Relaxed structures from a DFT study of S substituting for Al at the coincidence interface of RuAl(110) with Ta-terminated WC-type TaN(0001)

They can include metastable forms and reference structures, such as a clean host or a free molecule. Learned potentials proposed many of the starting structures, and made any amorphous part.

A periodic cell (Al71N60Ru72STa80), relaxed in r2SCAN with the first 64 atoms held:
284
Lattice="5.9655 8.4365 0 -11.931 8.4365 0 0.6049 -0.4314 24.0188" pbc="T T T"
Ru -0.198 3.877 0.05
Ru 2.674 3.873 0.046
Ru -9.371 7.977 0.029
Ru 2.785 8.096 0.05
Ru 5.657 8.091 0.046
Ru -6.388 12.195 0.029
Ru -3.021 3.96 0.136
Ru -6.536 7.944 0.085
Ru -0.039 8.178 0.136
Ru -3.553 12.163 0.085
Al -7.869 5.762 0.229
Al -4.887 9.981 0.229
Al 1.196 1.733 0.281
Al -4.742 5.963 0.293
Al 4.179 5.951 0.281
Al -1.648 6.105 0.28
Al -1.759 10.181 0.293
Al 1.334 10.323 0.28
Al -1.744 1.773 0.514
Al 1.239 5.992 0.514
Al -7.832 10.123 0.498
Al -4.849 14.341 0.498
N -7.121 5.087 20.329
N -4.138 9.305 20.329
N 0.288 2.91 20.411
N 2.993 4.179 20.408
N -2.124 4.574 20.388
N 0.577 5.854 20.417
N -4.454 6.329 20.361
N -9.497 6.762 20.38
N 3.271 7.128 20.411
N -1.829 7.568 20.38
N -6.803 8.029 20.374
N 5.976 8.397 20.408
N 0.858 8.792 20.388
N -9.223 9.69 20.395
N 3.56 10.072 20.417
N -1.472 10.547 20.361
N -6.514 10.981 20.38
N 1.154 11.786 20.38
N -3.82 12.247 20.374
N -6.24 13.908 20.395
Ta -5.48 4.962 21.841
Ta -7.744 6.663 21.811
Ta -5.074 7.925 21.828
Ta -2.498 9.18 21.841
Ta -4.761 10.881 21.811
Ta -2.091 12.143 21.828
Ta -0.699 1.495 21.908
Ta 2.005 2.802 21.868
Ta -3.192 3.158 21.86
Ta -0.463 4.375 21.855
Ta 2.284 5.713 21.908
Ta -2.798 6.119 21.855
Ta 4.987 7.02 21.868
Ta -0.21 7.376 21.86
Ta -10.173 8.265 21.854
Ta 2.52 8.593 21.855
Ta -7.499 9.578 21.879
Ta 0.185 10.337 21.855
Ta -7.19 12.484 21.854
Ta -4.517 13.796 21.879
Ru -2.602 7.623 24.012
Ru 0.381 11.841 24.012
Al -4.741 3.884 2.292
Al 1.203 3.88 2.349
Ru -6.28 5.937 2.281
Ru -3.242 5.974 2.32
Al -10.763 8.021 2.329
Al -4.77 8.027 2.262
Al -1.756 8.103 2.29
Ru -6.261 10.121 2.328
Ru -3.294 10.157 2.277
Ru -0.259 10.196 2.32
Al -7.773 12.239 2.332
Al -1.791 12.247 2.276
Ru -3.28 14.343 2.335
Ru -0.251 1.74 2.404
Al -1.722 3.864 2.39
Ru -0.289 5.993 2.385
Ru 2.736 5.958 2.41
Al -7.816 8.034 2.36
Al 1.262 8.083 2.392
Al 4.191 8.097 2.362
Ru -9.309 10.167 2.382
Ru 2.692 10.208 2.384
Al -4.826 12.253 2.357
Ru -6.326 14.383 2.389
Ru 2.676 3.84 4.449
Al -7.748 5.941 4.448
Al -4.767 5.95 4.436
Ru -6.239 8.05 4.4
Ru -9.273 8.059 4.426
Ru -3.268 8.056 4.412
Al -7.754 10.156 4.442
Al -4.748 10.159 4.421
Al -1.781 10.173 4.428
Ru -6.267 12.263 4.425
Ru -3.268 12.271 4.418
Ru -0.286 12.283 4.42
Al -1.784 1.746 4.502
Al 1.174 1.741 4.512
Ru -3.271 3.858 4.453
Ru -0.293 3.866 4.481
Al -1.782 5.968 4.505
Al 1.204 5.968 4.513
Al 4.173 5.961 4.536
Ru -0.287 8.077 4.453
Ru 2.691 8.077 4.486
Ru 5.672 8.057 4.464
Al 1.2 10.186 4.504
Al -4.768 14.373 4.464
Al -7.753 7.983 6.417
Al -4.772 8.052 6.534
Ru -3.284 10.156 6.535
Al -4.776 12.263 6.501
Al -1.789 12.274 6.533
Al -7.744 12.362 6.469
Ru -0.303 1.75 6.591
Al -4.764 3.834 6.555
Al -1.79 3.858 6.604
Al 1.198 3.854 6.573
Ru -6.262 5.948 6.569
Ru -3.287 5.948 6.59
Ru -0.286 5.964 6.627
Ru 2.675 5.963 6.633
Al -10.722 8.076 6.56
Al -1.785 8.053 6.552
Al 1.191 8.078 6.606
Al 4.184 8.066 6.571
Ru -9.198 10.179 6.596
Ru -6.281 10.152 6.562
Ru -0.302 10.168 6.587
Ru 2.698 10.181 6.626
Ru -6.228 14.388 6.595
Ru -3.284 14.387 6.579
S -7.728 10.221 8.356
Al 1.14 1.755 8.646
Al -4.85 5.952 8.649
Ru -9.142 8.203 8.646
Ru -6.376 8.224 8.646
Al -1.844 10.153 8.637
Ru -6.285 12.108 8.641
Ru -3.348 12.298 8.63
Ru 2.756 3.736 8.672
Ru -3.301 3.845 8.744
Ru -0.257 3.884 8.725
Al -1.798 5.927 8.746
Al 4.25 5.932 8.66
Al -7.762 5.967 8.68
Ru -3.289 8.01 8.676
Ru -0.322 8.054 8.742
Ru 2.721 8.085 8.724
Ru 5.679 8.078 8.674
Al -4.662 10.138 8.674
Al 1.185 10.145 8.746
Ru -0.302 12.251 8.672
Al -4.745 14.43 8.693
Al -1.766 1.779 8.756
Al 1.233 5.978 8.762
Al -4.853 8.03 10.515
Al -10.685 8.101 10.529
Al -1.861 12.248 10.512
Al -7.714 12.344 10.592
Al -1.768 3.863 10.743
Al 1.212 8.083 10.739
Al -4.757 12.281 10.735
Al -4.882 3.656 10.784
Al 1.331 3.987 10.754
Al -1.896 7.873 10.788
Al -7.739 8.046 10.825
Al 4.311 8.209 10.767
Ru -0.044 1.85 10.921
Ru -3.559 5.85 10.922
Ru 2.931 6.065 10.903
Ru -0.569 10.069 10.925
Ru -6.378 5.878 10.986
Ru -0.221 5.942 11.039
Ru -3.388 10.084 10.995
Ru -9.135 10.196 11.043
Ru -6.259 10.216 11.049
Ru 2.756 10.162 11.042
Ru -6.164 14.41 10.973
Ru -3.285 14.425 10.973
Ta -0.804 1.466 13.217
Ta 1.919 2.691 13.208
Ta -3.09 3.264 13.211
Ta -0.412 4.424 13.206
Ta -5.357 4.97 13.222
Ta 2.183 5.684 13.21
Ta -2.685 6.223 13.205
Ta -7.783 6.579 13.199
Ta 4.914 6.91 13.207
Ta -0.105 7.48 13.211
Ta -5.11 7.889 13.153
Ta -10.24 8.252 13.152
Ta 2.572 8.64 13.205
Ta -2.372 9.187 13.225
Ta -7.54 9.559 13.2
Ta 0.297 10.443 13.206
Ta -4.805 10.803 13.181
Ta -2.129 12.113 13.152
Ta -7.257 12.474 13.172
Ta -4.556 13.778 13.179
N -6.832 8.009 14.647
N -3.849 12.233 14.643
N -3.565 15.157 14.642
N 0.259 2.881 14.683
N -4.734 3.389 14.709
N 2.965 4.17 14.657
N -2.067 4.628 14.691
N -7.107 5.077 14.655
N 0.558 5.868 14.682
N -4.413 6.338 14.655
N 3.246 7.1 14.678
N -1.751 7.606 14.709
N 5.947 8.387 14.654
N 0.916 8.846 14.691
N -4.124 9.296 14.651
N -9.257 9.667 14.654
N 3.538 10.087 14.685
N -1.431 10.557 14.656
N -6.547 10.939 14.65
N -6.27 13.886 14.653
Ta -0.706 1.501 16.101
Ta 1.98 2.775 16.09
Ta -3.07 3.215 16.102
Ta -0.399 4.46 16.101
Ta -5.442 4.924 16.088
Ta 2.277 5.719 16.099
Ta -2.76 6.181 16.094
Ta -7.835 6.608 16.071
Ta 4.964 6.993 16.088
Ta -0.087 7.433 16.101
Ta -5.142 7.88 16.058
Ta -10.243 8.265 16.066
Ta 2.584 8.678 16.1
Ta -2.459 9.143 16.087
Ta -7.547 9.545 16.078
Ta 0.223 10.4 16.093
Ta -4.851 10.827 16.068
Ta -2.16 12.098 16.058
Ta -7.26 12.483 16.07
Ta -4.563 13.764 16.072
N 0.294 2.91 17.543
N 2.985 4.186 17.535
N -2.083 4.612 17.538
N -7.14 5.06 17.506
N 0.597 5.867 17.543
N -4.456 6.328 17.516
N 3.277 7.128 17.542
N -1.778 7.578 17.532
N -6.837 8.017 17.51
N 5.968 8.403 17.534
N 0.9 8.83 17.538
N -4.157 9.279 17.506
N -9.237 9.676 17.524
N 3.58 10.085 17.544
N -1.473 10.547 17.516
N -6.551 10.956 17.515
N 1.204 11.796 17.532
N -3.855 12.236 17.508
N -6.253 13.895 17.524
N -3.569 15.174 17.514
Ta -7.831 6.616 18.942
Ta -5.144 7.88 18.944
Ta -4.848 10.834 18.941
Ta -2.161 12.099 18.943
Ta -0.701 1.505 18.997
Ta 1.992 2.781 18.977
Ta -3.088 3.194 18.978
Ta -0.405 4.459 18.983
Ta -5.451 4.918 18.954
Ta 2.282 5.724 18.997
Ta -2.779 6.162 18.966
Ta 4.975 7 18.977
Ta -0.105 7.412 18.977
Ta -10.229 8.283 18.965
Ta 2.578 8.677 18.983
Ta -2.468 9.137 18.954
Ta -7.534 9.562 18.97
Ta 0.203 10.38 18.966
Ta -7.246 12.502 18.966
Ta -4.551 13.78 18.969

A slab (Al71N60Ru72STa80), relaxed in r2SCAN with the first 64 atoms held:
284
Lattice="5.9655 8.4365 0 -11.931 8.4365 0 0 0 34.61" pbc="T T F"
N -7.121 5.087 13.635
N -4.138 9.305 13.635
N 0.288 2.91 13.717
N -2.124 4.574 13.695
N 0.577 5.854 13.723
N -4.454 6.329 13.667
N -9.497 6.762 13.686
N 3.271 7.128 13.717
N -1.829 7.568 13.686
N -6.803 8.029 13.68
N 0.858 8.792 13.695
N -9.223 9.69 13.701
N 3.56 10.072 13.723
N -1.472 10.547 13.667
N -6.514 10.981 13.686
N 1.154 11.786 13.686
N -3.82 12.247 13.68
N -8.938 12.615 13.714
N -6.24 13.908 13.701
N -5.955 16.833 13.714
Ta -5.48 4.962 15.148
Ta -7.744 6.663 15.117
Ta -5.074 7.925 15.134
Ta -2.498 9.18 15.148
Ta -4.761 10.881 15.117
Ta -2.091 12.143 15.134
Ta -0.699 1.495 15.214
Ta -3.192 3.158 15.166
Ta -0.463 4.375 15.161
Ta 2.284 5.713 15.214
Ta -2.798 6.119 15.161
Ta -0.21 7.376 15.166
Ta -10.173 8.265 15.16
Ta 2.52 8.593 15.161
Ta -7.499 9.578 15.185
Ta 0.185 10.337 15.161
Ta -9.926 11.238 15.174
Ta -7.19 12.484 15.16
Ta -4.517 13.796 15.185
Ta -6.944 15.456 15.174
Ru -2.602 7.623 17.318
Ru 0.381 11.841 17.318
Ru 0.407 3.446 17.375
Ru -8.766 7.546 17.354
Ru -5.931 7.513 17.41
Ru 3.39 7.664 17.375
Ru -2.948 11.731 17.41
Ru -5.783 11.764 17.354
Ru -8.652 11.877 17.371
Ru -5.669 16.095 17.371
Ru -2.416 3.528 17.461
Ru 0.566 7.746 17.461
Al -7.264 5.331 17.554
Al -4.137 5.532 17.618
Al -1.043 5.674 17.604
Al -4.282 9.549 17.554
Al -10.13 9.738 17.606
Al -1.155 9.75 17.618
Al 1.939 9.892 17.604
Al -7.148 13.956 17.606
Al -1.139 1.342 17.839
Al 1.844 5.56 17.839
Al -7.227 9.692 17.823
Al -4.244 13.91 17.823
S -4.19 9.237 4.754
Ta -0.688 1.527 6.525
Ta -3.072 3.204 6.514
Ta -0.385 4.478 6.521
Ta -5.465 4.885 6.507
Ta 2.298 5.749 6.522
Ta -2.76 6.13 6.513
Ta -7.859 6.582 6.508
Ta -0.079 7.426 6.521
Ta -5.198 7.805 6.477
Ta -10.24 8.28 6.516
Ta 2.601 8.696 6.524
Ta -2.425 9.109 6.481
Ta -7.586 9.549 6.514
Ta 0.214 10.372 6.513
Ta -4.89 10.857 6.481
Ta -9.936 11.236 6.521
Ta -2.166 12.092 6.51
Ta -7.258 12.508 6.522
Ta -4.578 13.768 6.514
Ta -6.955 15.456 6.525
N -4.168 9.261 7.92
N 0.306 2.932 7.993
N -2.081 4.618 7.982
N 0.607 5.879 7.992
N -4.467 6.295 7.97
N 3.288 7.15 7.995
N -1.773 7.563 7.976
N -6.863 7.994 7.971
N 0.907 8.832 7.987
N -9.236 9.686 7.984
N 3.588 10.099 7.992
N -1.474 10.527 7.971
N -6.563 10.958 7.977
N 1.204 11.784 7.979
N -3.871 12.227 7.972
N -8.945 12.638 7.992
N -1.19 13.473 7.97
N -6.259 13.908 7.989
N -3.576 15.172 7.98
N -5.96 16.856 7.992
Ta -0.689 1.527 9.403
Ta -3.074 3.21 9.392
Ta -0.391 4.476 9.398
Ta -5.458 4.902 9.377
Ta 2.293 5.744 9.403
Ta -2.775 6.168 9.38
Ta -7.843 6.597 9.377
Ta -0.091 7.429 9.394
Ta -5.159 7.86 9.361
Ta -10.232 8.283 9.393
Ta 2.593 8.693 9.4
Ta -2.474 9.122 9.363
Ta -7.543 9.55 9.383
Ta 0.21 10.382 9.385
Ta -4.86 10.816 9.363
Ta -9.935 11.232 9.399
Ta -2.177 12.076 9.373
Ta -7.249 12.502 9.395
Ta -4.565 13.77 9.388
Ta -6.953 15.451 9.401
N 0.3 2.923 10.848
N -2.086 4.611 10.835
N -7.144 5.052 10.813
N 0.6 5.873 10.845
N -4.463 6.314 10.815
N 3.283 7.141 10.85
N -1.786 7.57 10.824
N -6.843 8.013 10.817
N 0.897 8.828 10.837
N -4.161 9.272 10.801
N -9.231 9.688 10.838
N 3.584 10.092 10.845
N -1.481 10.529 10.816
N -6.549 10.956 10.826
N 1.199 11.787 10.826
N -3.863 12.229 10.819
N -8.943 12.636 10.846
N -6.249 13.907 10.841
N -3.569 15.175 10.828
N -5.96 16.855 10.847
Ta -5.145 7.876 12.247
Ta -4.848 10.831 12.246
Ta -0.7 1.512 12.305
Ta -3.09 3.195 12.278
Ta -0.406 4.463 12.287
Ta -5.453 4.913 12.256
Ta 2.283 5.73 12.304
Ta -2.782 6.159 12.267
Ta -7.831 6.613 12.25
Ta -0.108 7.413 12.278
Ta -10.226 8.288 12.278
Ta 2.577 8.681 12.288
Ta -2.471 9.131 12.252
Ta -7.533 9.563 12.28
Ta 0.201 10.376 12.268
Ta -9.937 11.224 12.287
Ta -2.163 12.093 12.251
Ta -7.244 12.505 12.278
Ta -4.55 13.781 12.281
Ta -6.955 15.443 12.287
Al -4.138 3.452 19.61
Ru -5.682 5.509 19.601
Ru -2.642 5.547 19.633
Al -4.179 7.596 19.61
Al -1.155 7.669 19.612
Ru -2.699 9.723 19.602
Ru 0.344 9.764 19.632
Al -1.192 11.814 19.601
Ru 0.362 1.299 19.731
Al -1.112 3.432 19.713
Al 1.818 3.441 19.677
Ru 3.344 5.519 19.733
Ru 0.322 5.557 19.7
Al -10.141 7.585 19.676
Al -7.212 7.599 19.704
Al 1.868 7.65 19.718
Al 4.801 7.66 19.681
Ru -8.699 9.727 19.715
Ru -5.663 9.684 19.662
Ru 3.302 9.775 19.705
Al -7.161 11.804 19.672
Al -4.233 11.816 19.699
Ru -5.716 13.947 19.717
Ru -2.68 13.905 19.663
Al -4.169 5.527 21.732
Ru -2.665 7.632 21.749
Al -1.168 9.744 21.723
Ru 0.318 11.855 21.737
Al -1.165 1.312 21.822
Ru -2.67 3.421 21.769
Ru 0.329 3.421 21.802
Al -7.148 5.503 21.766
Al -1.172 5.529 21.782
Al 1.817 5.532 21.819
Ru -8.647 7.61 21.802
Ru -5.662 7.615 21.782
Ru 0.309 7.638 21.778
Ru 3.309 7.641 21.805
Al -7.159 9.719 21.789
Al -4.168 9.718 21.768
Al 1.796 9.749 21.802
Ru -8.64 11.842 21.797
Ru -5.671 11.824 21.791
Ru -2.675 11.829 21.757
Al -4.173 13.935 21.795
Ru -5.652 16.058 21.799
Al -10.132 9.732 21.855
Al -7.147 13.95 21.862
Ru -2.644 9.725 23.843
Ru 0.312 1.303 23.938
Al -4.171 3.409 23.86
Al -1.178 3.413 23.887
Al 1.808 3.409 23.913
Ru -5.661 5.529 23.872
Ru -2.66 5.527 23.853
Ru 0.312 5.523 23.912
Ru 3.286 5.524 23.941
Al -10.124 7.623 23.918
Al -7.127 7.621 23.939
Al -4.168 7.628 23.891
Al -1.196 7.624 23.904
Al 1.794 7.636 23.896
Al 4.793 7.626 23.912
Ru -8.633 9.728 23.922
Ru -5.671 9.717 23.893
Ru 0.299 9.739 23.892
Ru 3.294 9.742 23.917
Al -7.154 11.844 23.907
Al -4.158 11.837 23.87
Al -1.174 11.85 23.858
Ru -5.646 13.946 23.931
Ru -2.672 13.952 23.892
Al -4.114 5.461 25.847
Al -4.099 9.783 25.844
Al -1.183 1.289 26.03
Ru -2.675 3.388 25.977
Ru 0.297 3.41 26.003
Al -7.18 5.503 25.965
Al -1.198 5.515 25.997
Al 1.78 5.525 26.04
Ru -8.611 7.628 26.023
Ru 0.286 7.627 25.992
Ru 3.285 7.626 25.996
Al -10.117 9.741 26.044
Al -1.186 9.736 25.989
Al 1.78 9.723 26.01
Al -7.185 9.76 25.999
Ru -5.644 11.831 25.988
Ru -2.66 11.848 25.976
Ru -8.641 11.866 26.016
Ru 0.303 11.854 25.977
Al -7.13 13.957 26.034
Al -4.15 13.962 26.025
Ru -5.642 16.066 26.005
Ru -2.728 7.624 26.051
Ru -5.597 7.622 26.267
Ru -5.502 5.675 27.903
Ru -5.46 9.566 27.908
Al -4.189 3.343 28.033
Ru -2.853 5.551 28.022
Ru -2.813 9.714 28.018
Al -4.154 11.897 28.038
Ru 0.29 1.324 28.12
Al 1.775 3.429 28.094
Al -1.249 3.453 28.077
Ru 0.262 5.53 28.111
Ru 3.314 5.492 28.111
Al -10.136 7.649 28.097
Al -1.211 7.619 28.082
Al 1.798 7.598 28.081
Al 4.784 7.625 28.076
Ru 0.272 9.709 28.1
Ru 3.281 9.724 28.106
Ru -8.632 9.767 28.139
Al -7.075 11.79 28.072
Al -1.174 11.847 28.053
Ru -5.644 13.956 28.125
Ru -2.647 13.952 28.115
Al -7.273 7.649 28.229

A slab (Al71N60Ru72STa80), relaxed in r2SCAN with the first 64 atoms held:
284
Lattice="5.9655 8.4365 0 -11.931 8.4365 0 0 0 34.61" pbc="T T F"
N -7.121 5.087 13.635
N -4.138 9.305 13.635
N 0.288 2.91 13.717
N -2.124 4.574 13.695
N 0.577 5.854 13.723
N -4.454 6.329 13.667
N -9.497 6.762 13.686
N 3.271 7.128 13.717
N -1.829 7.568 13.686
N -6.803 8.029 13.68
N 0.858 8.792 13.695
N -9.223 9.69 13.701
N 3.56 10.072 13.723
N -1.472 10.547 13.667
N -6.514 10.981 13.686
N 1.154 11.786 13.686
N -3.82 12.247 13.68
N -8.938 12.615 13.714
N -6.24 13.908 13.701
N -5.955 16.833 13.714
Ta -5.48 4.962 15.148
Ta -7.744 6.663 15.117
Ta -5.074 7.925 15.134
Ta -2.498 9.18 15.148
Ta -4.761 10.881 15.117
Ta -2.091 12.143 15.134
Ta -0.699 1.495 15.214
Ta -3.192 3.158 15.166
Ta -0.463 4.375 15.161
Ta 2.284 5.713 15.214
Ta -2.798 6.119 15.161
Ta -0.21 7.376 15.166
Ta -10.173 8.265 15.16
Ta 2.52 8.593 15.161
Ta -7.499 9.578 15.185
Ta 0.185 10.337 15.161
Ta -9.926 11.238 15.174
Ta -7.19 12.484 15.16
Ta -4.517 13.796 15.185
Ta -6.944 15.456 15.174
Ru -2.602 7.623 17.318
Ru 0.381 11.841 17.318
Ru 0.407 3.446 17.375
Ru -8.766 7.546 17.354
Ru -5.931 7.513 17.41
Ru 3.39 7.664 17.375
Ru -2.948 11.731 17.41
Ru -5.783 11.764 17.354
Ru -8.652 11.877 17.371
Ru -5.669 16.095 17.371
Ru -2.416 3.528 17.461
Ru 0.566 7.746 17.461
Al -7.264 5.331 17.554
Al -4.137 5.532 17.618
Al -1.043 5.674 17.604
Al -4.282 9.549 17.554
Al -10.13 9.738 17.606
Al -1.155 9.75 17.618
Al 1.939 9.892 17.604
Al -7.148 13.956 17.606
Al -1.139 1.342 17.839
Al 1.844 5.56 17.839
Al -7.227 9.692 17.823
Al -4.244 13.91 17.823
Ta -0.691 1.522 6.522
Ta -3.074 3.207 6.514
Ta -0.391 4.473 6.52
Ta -5.459 4.899 6.502
Ta 2.291 5.741 6.522
Ta -2.775 6.161 6.507
Ta -7.848 6.593 6.503
Ta -0.091 7.425 6.514
Ta -5.162 7.855 6.5
Ta -10.237 8.279 6.515
Ta 2.591 8.691 6.52
Ta -2.476 9.117 6.502
Ta -7.552 9.546 6.509
Ta 0.208 10.379 6.508
Ta -4.866 10.811 6.503
Ta -9.939 11.228 6.521
Ta -2.179 12.074 6.5
Ta -7.254 12.497 6.515
Ta -4.569 13.764 6.509
Ta -6.956 15.446 6.521
N 0.303 2.928 7.991
N -2.081 4.614 7.983
N 0.602 5.879 7.989
N -4.464 6.308 7.97
N 3.286 7.146 7.991
N -1.781 7.57 7.975
N -6.851 8.002 7.971
N 0.902 8.832 7.983
N -4.166 9.265 7.968
N -9.24 9.685 7.984
N 3.585 10.097 7.989
N -1.481 10.527 7.97
N -6.555 10.953 7.977
N 1.202 11.788 7.976
N -3.868 12.22 7.971
N -8.944 12.634 7.989
N -1.183 13.483 7.968
N -6.258 13.903 7.984
N -3.572 15.171 7.977
N -5.961 16.852 7.989
Ta -0.691 1.524 9.401
Ta -3.075 3.209 9.39
Ta -0.392 4.474 9.397
Ta -5.456 4.905 9.374
Ta 2.292 5.742 9.401
Ta -2.774 6.166 9.381
Ta -7.841 6.6 9.374
Ta -0.092 7.428 9.39
Ta -5.157 7.863 9.372
Ta -10.232 8.282 9.391
Ta 2.591 8.692 9.397
Ta -2.473 9.124 9.374
Ta -7.545 9.551 9.384
Ta 0.209 10.384 9.381
Ta -4.859 10.818 9.374
Ta -9.936 11.23 9.397
Ta -2.174 12.081 9.372
Ta -7.249 12.5 9.391
Ta -4.562 13.769 9.384
Ta -6.953 15.448 9.397
N 0.299 2.922 10.847
N -2.086 4.61 10.835
N -7.143 5.055 10.812
N 0.6 5.873 10.844
N -4.462 6.313 10.817
N 3.282 7.14 10.847
N -1.784 7.57 10.825
N -6.844 8.014 10.819
N 0.896 8.828 10.835
N -4.16 9.273 10.811
N -9.232 9.688 10.838
N 3.583 10.091 10.844
N -1.479 10.532 10.817
N -6.551 10.957 10.828
N 1.199 11.788 10.825
N -3.861 12.232 10.819
N -8.943 12.635 10.845
N -6.249 13.906 10.838
N -3.568 15.175 10.828
N -5.96 16.853 10.845
Ta -7.831 6.614 12.25
Ta -4.848 10.832 12.25
Ta -0.7 1.511 12.303
Ta -3.09 3.194 12.278
Ta -0.406 4.463 12.286
Ta -5.453 4.913 12.256
Ta 2.282 5.729 12.303
Ta -2.781 6.159 12.267
Ta -0.107 7.413 12.278
Ta -5.145 7.876 12.25
Ta -10.227 8.287 12.277
Ta 2.577 8.681 12.286
Ta -2.47 9.131 12.256
Ta -7.533 9.563 12.28
Ta 0.201 10.377 12.267
Ta -9.938 11.224 12.286
Ta -2.162 12.094 12.25
Ta -7.244 12.505 12.277
Ta -4.55 13.781 12.28
Ta -6.955 15.442 12.286
Al -4.138 3.451 19.61
Ru -5.68 5.505 19.606
Ru -2.642 5.545 19.636
Al -4.176 7.594 19.599
Al -1.156 7.669 19.609
Ru -2.699 9.724 19.605
Ru 0.341 9.763 19.636
Al -1.193 11.812 19.6
Ru 0.362 1.299 19.731
Al -1.113 3.43 19.715
Al 1.817 3.44 19.678
Ru 3.344 5.517 19.73
Ru 0.319 5.557 19.703
Al -10.144 7.584 19.67
Al -7.213 7.596 19.697
Al 1.87 7.649 19.713
Al 4.8 7.658 19.676
Ru -8.699 9.726 19.716
Ru -5.662 9.683 19.665
Ru 3.301 9.775 19.703
Al -7.161 11.803 19.672
Al -4.231 11.815 19.698
Ru -5.715 13.944 19.716
Ru -2.679 13.901 19.665
Al -4.165 5.52 21.745
Ru -2.67 7.629 21.741
Al -1.18 9.738 21.74
Ru 0.315 11.848 21.739
Al -1.165 1.312 21.816
Ru -2.673 3.419 21.77
Ru 0.328 3.422 21.802
Al -7.147 5.501 21.773
Al -1.182 5.528 21.797
Al 1.817 5.53 21.818
Ru -8.65 7.606 21.787
Ru -5.654 7.611 21.763
Ru 0.311 7.637 21.768
Ru 3.311 7.641 21.799
Al -7.156 9.715 21.793
Al -4.16 9.72 21.778
Al 1.796 9.746 21.803
Ru -8.638 11.836 21.795
Ru -5.667 11.823 21.789
Ru -2.673 11.828 21.761
Al -4.169 13.933 21.799
Ru -5.655 16.054 21.791
Al -10.13 9.73 21.858
Al -7.149 13.947 21.855
Ru 0.307 1.301 23.934
Al -4.171 3.409 23.87
Al -1.181 3.416 23.887
Al 1.809 3.405 23.909
Ru -5.66 5.522 23.884
Ru -2.671 5.525 23.891
Ru 0.313 5.523 23.917
Ru 3.291 5.517 23.934
Al -10.139 7.617 23.89
Al -7.141 7.613 23.882
Al -4.158 7.624 23.873
Al -1.189 7.624 23.869
Al 1.809 7.635 23.877
Al 4.791 7.624 23.904
Ru -8.629 9.725 23.931
Ru -5.665 9.714 23.898
Ru -2.655 9.723 23.884
Ru 0.297 9.736 23.897
Ru 3.299 9.744 23.91
Al -7.149 11.836 23.901
Al -4.16 11.829 23.881
Al -1.176 11.843 23.865
Ru -5.65 13.941 23.924
Ru -2.668 13.941 23.904
Al -4.17 5.445 25.93
Al -4.156 9.798 25.929
Al -1.186 1.294 26.027
Ru -2.669 3.407 25.987
Ru 0.304 3.409 25.994
Al -7.134 5.518 26.014
Al -1.19 5.524 26.016
Al 1.8 5.512 26.03
Ru -8.64 7.617 25.963
Ru -2.725 7.623 26.047
Ru 0.313 7.629 25.955
Ru 3.292 7.626 25.992
Al -10.129 9.734 26.034
Al -7.133 9.72 26.029
Al -1.192 9.725 26.016
Al 1.803 9.735 25.997
Ru -8.631 11.84 26.002
Ru -5.657 11.838 25.996
Ru -2.66 11.843 25.988
Ru 0.301 11.834 25.984
Al -4.16 13.946 26.01
Al -7.142 13.952 26.03
Ru -5.654 16.058 25.999
Ru -5.599 7.618 26.051
S -4.16 7.62 27.953
Ru 0.29 1.313 28.113
Al -1.223 3.446 28.082
Al 1.799 3.401 28.083
Al -4.158 3.477 28.056
Ru 0.307 5.499 28.107
Ru 3.309 5.491 28.112
Ru -5.609 5.635 28.08
Ru -2.726 5.658 28.078
Al -10.14 7.638 28.074
Al -7.299 7.604 28.078
Al -1.025 7.639 28.073
Al 1.813 7.604 28.066
Al 4.782 7.619 28.082
Ru -5.596 9.582 28.084
Ru -2.716 9.605 28.08
Ru -8.634 9.744 28.113
Ru 3.268 9.747 28.104
Ru 0.342 9.764 28.09
Al -7.104 11.796 28.091
Al -4.165 11.764 28.061
Al -1.178 11.839 28.08
Ru -5.629 13.931 28.11
Ru -2.697 13.913 28.097
